Relaxed structures: PtTeS on SnSb2Te4

In the stack, the two sheets are strained by up to about 3% to share a cell.

The stack (Pt4S4Sb6Sn3Te16), relaxed in r2SCAN+rVV10:
33
Lattice="7.4981 0 0 3.749 6.4935 0 0 0 30.9872" pbc="T T F"
Te 0 0.001 7.002
Te 3.748 2.164 7
Te 7.499 4.328 7.002
Sb 4.999 0.001 8.657
Sb 1.25 2.164 8.657
Sb 4.999 4.329 8.657
Te 2.501 0.001 10.633
Te 6.246 2.165 10.633
Te 2.501 4.328 10.634
Sn 0 0 12.536
Sn 3.75 2.165 12.537
Sn 7.498 4.329 12.536
Te 5.002 0 14.416
Te 8.745 2.164 14.417
Te 4.998 4.329 14.416
Sb 6.256 2.164 16.406
Sb 9.994 4.333 16.407
Sb 6.246 6.492 16.408
Te 3.739 2.157 18.043
Te 0.007 0.001 18.07
Te 7.5 4.334 18.077
S 7.808 2.327 21.319
S 5.926 5.585 21.32
S 9.678 5.58 21.322
S 4.068 2.339 21.354
Pt 0.309 0.169 22.538
Pt 4.059 0.168 22.54
Pt 2.182 3.417 22.539
Pt 5.938 3.42 22.541
Te 2.184 1.251 23.992
Te 5.932 1.256 23.992
Te 4.058 4.496 23.992
Te 7.813 4.501 24
